Relaxed structures from a DFT study of the reaction O-InMe2* + H2O → O-InMe(OH)* + CH4 (co-reactant's ligand exchange; following O-H* + InMe3 → O-InMe2* + CH4; the grafted In is bonded to one O and one OH of the surface) on α-cristobalite SiO2(101) with 4.9 single silanols per nm²

They can include metastable forms and reference structures, such as a clean host or a free molecule. Learned potentials proposed many of the starting structures, and made any amorphous part.

A slab (CH19InO65Si32), relaxed in r2SCAN+rVV10 with the first 40 atoms held:
118
Lattice="12.8567 0 0 -2.0524 12.6918 0 0 0 25" pbc="T T F"
H 7.08 2.814 6
H 3.353 5.987 6
H -0.375 9.16 6
H 8.755 12.333 6
H 1.73 0.184 6.474
H 10.859 3.357 6.474
H 7.132 6.53 6.474
H 3.405 9.703 6.474
O 5.86 1.102 7.332
O 2.133 4.275 7.332
O 11.262 7.448 7.332
O 7.535 10.621 7.332
Si 6.589 2.542 7.355
Si 2.862 5.715 7.355
Si -0.866 8.888 7.355
Si 8.264 12.061 7.355
Si 2.254 0.294 7.843
O 9.266 0.518 7.774
Si 11.383 3.467 7.843
O 5.539 3.691 7.774
Si 7.656 6.64 7.843
O 1.812 6.864 7.774
Si 3.929 9.813 7.843
O 10.942 10.037 7.774
O 0 2.816 7.898
O 9.129 5.989 7.898
O 5.402 9.162 7.898
O 1.675 12.335 7.898
Si 5.232 0.017 8.345
O 2.383 1.84 8.29
Si 1.505 3.19 8.345
O 11.512 5.013 8.29
Si 10.634 6.363 8.345
O 7.785 8.186 8.29
Si 6.907 9.536 8.345
O 4.058 11.358 8.29
O 7.806 2.577 8.414
O 4.078 5.75 8.414
O 0.351 8.923 8.414
O 9.48 12.096 8.414
Si 9.108 1.72 8.853
O 10.407 2.678 8.865
Si 5.378 4.893 8.856
O 6.68 5.849 8.863
Si 1.65 8.065 8.854
O 2.954 9.019 8.862
Si 10.777 11.236 8.852
O -0.776 12.191 8.864
O 5.222 0.645 9.837
O 1.519 3.84 9.816
O 10.654 7.008 9.823
O 6.954 10.179 9.82
O 10.545 10.653 10.338
O 8.941 1.148 10.359
O 5.197 4.338 10.363
O 1.466 7.488 10.351
O 0.076 2.177 11.249
O 9.186 5.354 11.235
O 5.449 8.532 11.212
Si 6.26 9.932 11.243
Si 4.539 0.426 11.288
Si 0.852 3.601 11.26
Si 9.976 6.769 11.259
O 1.691 11.714 11.277
O -0.178 4.808 11.581
O 8.954 7.977 11.587
O 5.25 11.155 11.551
O 3.581 1.668 11.653
Si 9.414 1.374 11.894
Si 5.653 4.559 11.903
Si 1.918 7.725 11.89
Si 11.051 10.853 11.865
O -0.351 10.203 12.058
O 10.879 0.779 12.188
O 7.125 3.953 12.167
O 3.393 7.119 12.161
O -1.674 12.42 12.228
O 9.495 2.938 12.269
O 5.777 6.131 12.272
O 2.038 9.286 12.257
O 5.736 0.415 12.398
Si 12.446 1.124 12.391
O 2.01 3.651 12.378
Si 8.675 4.323 12.384
O 11.127 6.786 12.396
Si 4.938 7.503 12.365
O 7.391 9.949 12.4
Si 1.169 10.655 12.413
Si -0.399 5.925 12.734
Si 8.726 9.092 12.741
Si 5.028 12.284 12.678
O 8.345 0.575 12.827
Si 3.323 2.796 12.803
O 0.866 6.927 12.83
O 9.987 10.094 12.831
O 4.602 3.796 12.857
O 8.927 5.011 13.842
O 5.192 8.236 13.813
O -0.129 1.779 13.853
O 1.33 11.284 13.858
H 0.796 1.766 14.149
H 6.1 8.155 14.143
H 5.119 10.565 14.13
O 4.749 11.462 14.107
O 2.936 2.164 14.227
H 9.842 4.977 14.156
O -0.748 5.198 14.152
O 8.368 8.357 14.153
H -0.321 4.353 14.334
H 8.741 7.481 14.301
H 3.598 1.622 14.749
In 2.733 11.422 15.297
O 4.644 0.733 15.541
H 3.613 8.995 15.982
H 5.165 1.141 16.235
C 3.254 9.819 16.598
H 2.377 9.496 17.156
H 4.034 10.129 17.29

A slab (CH19InO65Si32), relaxed in r2SCAN+rVV10 with the first 40 atoms held:
118
Lattice="12.8567 0 0 -2.0524 12.6918 0 0 0 25" pbc="T T F"
H 7.08 2.814 6
H 3.353 5.987 6
H -0.375 9.16 6
H 8.755 12.333 6
H 1.73 0.184 6.474
H 10.859 3.357 6.474
H 7.132 6.53 6.474
H 3.405 9.703 6.474
O 5.86 1.102 7.332
O 2.133 4.275 7.332
O 11.262 7.448 7.332
O 7.535 10.621 7.332
Si 6.589 2.542 7.355
Si 2.862 5.715 7.355
Si -0.866 8.888 7.355
Si 8.264 12.061 7.355
Si 2.254 0.294 7.843
O 9.266 0.518 7.774
Si 11.383 3.467 7.843
O 5.539 3.691 7.774
Si 7.656 6.64 7.843
O 1.812 6.864 7.774
Si 3.929 9.813 7.843
O 10.942 10.037 7.774
O 0 2.816 7.898
O 9.129 5.989 7.898
O 5.402 9.162 7.898
O 1.675 12.335 7.898
Si 5.232 0.017 8.345
O 2.383 1.84 8.29
Si 1.505 3.19 8.345
O 11.512 5.013 8.29
Si 10.634 6.363 8.345
O 7.785 8.186 8.29
Si 6.907 9.536 8.345
O 4.058 11.358 8.29
O 7.806 2.577 8.414
O 4.078 5.75 8.414
O 0.351 8.923 8.414
O 9.48 12.096 8.414
Si 9.108 1.72 8.853
O 10.407 2.678 8.865
Si 5.378 4.893 8.856
O 6.68 5.849 8.863
Si 1.65 8.065 8.854
O 2.954 9.019 8.862
Si 10.777 11.236 8.852
O -0.776 12.191 8.864
O 5.222 0.645 9.837
O 1.519 3.84 9.816
O 10.654 7.008 9.822
O 6.953 10.178 9.821
O 10.547 10.653 10.339
O 8.941 1.149 10.36
O 5.196 4.338 10.363
O 1.464 7.486 10.351
O 0.08 2.174 11.248
O 9.189 5.351 11.234
O 5.45 8.529 11.211
Si 6.261 9.929 11.244
Si 4.54 0.425 11.288
Si 0.853 3.599 11.261
Si 9.977 6.766 11.259
O 1.692 11.712 11.277
O -0.178 4.805 11.583
O 8.954 7.973 11.588
O 5.25 11.152 11.552
O 3.581 1.666 11.653
Si 9.415 1.373 11.895
Si 5.654 4.557 11.903
Si 1.918 7.722 11.889
Si 11.052 10.851 11.866
O -0.349 10.202 12.059
O 10.881 0.778 12.185
O 7.126 3.951 12.164
O 3.394 7.115 12.157
O -1.673 12.418 12.231
O 9.495 2.937 12.273
O 5.778 6.129 12.274
O 2.038 9.283 12.257
O 5.737 0.413 12.397
Si 12.447 1.123 12.391
O 2.012 3.65 12.378
Si 8.676 4.322 12.383
O 11.129 6.784 12.395
Si 4.938 7.501 12.364
O 7.392 9.945 12.4
Si 1.171 10.653 12.414
Si -0.399 5.923 12.735
Si 8.727 9.089 12.742
Si 5.028 12.282 12.678
O 8.346 0.572 12.826
Si 3.324 2.794 12.803
O 0.868 6.923 12.83
O 9.988 10.091 12.831
O 4.604 3.793 12.857
O 8.925 5.014 13.841
O 5.188 8.235 13.811
O -0.131 1.78 13.853
O 1.335 11.281 13.859
H 6.092 8.148 14.148
H 5.123 10.566 14.132
O 4.751 11.462 14.108
H 0.793 1.765 14.152
O 2.938 2.164 14.228
H 9.839 4.977 14.158
O -0.747 5.197 14.153
O 8.373 8.354 14.154
H -0.323 4.351 14.335
H 8.741 7.475 14.297
H 3.599 1.621 14.749
In 2.737 11.42 15.299
O 4.644 0.731 15.543
H 3.556 8.972 15.989
H 5.14 1.139 16.255
C 3.265 9.823 16.604
H 2.412 9.549 17.221
H 4.097 10.117 17.242
